Relaxed point defects in Zr36Cd15In3N19 (P-6m2)

Each is one defect in a periodic cell, named by the atoms that it adds and removes. Nearby atoms may have rearranged, and its site needn't be the most stable one. Unless it was free, the lattice is the bulk crystal's, which may come from another functional.

One N vacancy (Cd15In3N18Zr36), relaxed in r2SCAN:
72
Lattice="4.9774 8.6212 0 4.9774 -8.6212 0 0 0 -14.7544" pbc="T T T"
Zr 3.318 -5.747 -12.271
Zr 1.659 -2.874 -12.271
Zr 4.977 -2.874 -12.27
Zr 0 0 -12.27
Zr 3.318 0 -12.271
Zr 6.637 0 -12.271
Zr 1.659 2.874 -12.271
Zr 4.977 2.874 -12.269
Zr 3.318 5.748 -12.271
N 4.977 -4.785 -11.065
N 3.322 -1.918 -11.065
N 6.633 -1.918 -11.065
N 1.656 0.956 -11.065
N 4.977 0.962 -11.065
N 8.299 0.956 -11.065
N 3.322 3.83 -11.065
N 6.633 3.83 -11.065
N 4.977 6.709 -11.065
Zr 4.977 -6.698 -9.858
Zr 3.312 -3.835 -9.858
Zr 6.643 -3.835 -9.858
Zr 1.665 -0.962 -9.858
Zr 4.977 -0.951 -9.858
Zr 8.289 -0.962 -9.858
Zr 3.312 1.912 -9.858
Zr 6.643 1.912 -9.858
Zr 4.977 4.797 -9.858
Cd 3.318 -5.747 -7.377
Cd 1.659 -2.874 -7.377
In 4.977 -2.874 -7.377
In 0 0 -7.377
Cd 3.319 0 -7.377
Cd 6.636 0 -7.377
Cd 1.66 2.874 -7.377
In 4.977 2.874 -7.377
Cd 3.318 5.747 -7.377
Zr 4.977 -6.698 -4.896
Zr 3.312 -3.835 -4.896
Zr 6.643 -3.835 -4.896
Zr 1.665 -0.962 -4.896
Zr 4.977 -0.951 -4.896
Zr 8.289 -0.962 -4.896
Zr 3.312 1.912 -4.896
Zr 6.643 1.912 -4.896
Zr 4.977 4.797 -4.896
N 4.977 -4.785 -3.689
N 3.322 -1.918 -3.689
N 6.633 -1.918 -3.689
N 1.656 0.956 -3.689
N 4.977 0.962 -3.689
N 8.299 0.956 -3.689
N 3.322 3.83 -3.689
N 6.633 3.83 -3.689
N 4.977 6.709 -3.689
Zr 3.318 -5.747 -2.483
Zr 1.659 -2.874 -2.483
Zr 4.977 -2.874 -2.485
Zr 0 0 -2.485
Zr 3.318 0 -2.483
Zr 6.637 0 -2.483
Zr 1.659 2.874 -2.483
Zr 4.977 2.874 -2.485
Zr 3.318 5.748 -2.483
Cd 4.977 -6.707 0
Cd 3.319 -3.831 0
Cd 6.636 -3.831 0
Cd 1.658 -0.957 0
Cd 4.977 -0.958 0
Cd 8.297 -0.957 0
Cd 3.32 1.917 0
Cd 6.635 1.917 0
Cd 4.977 4.788 0
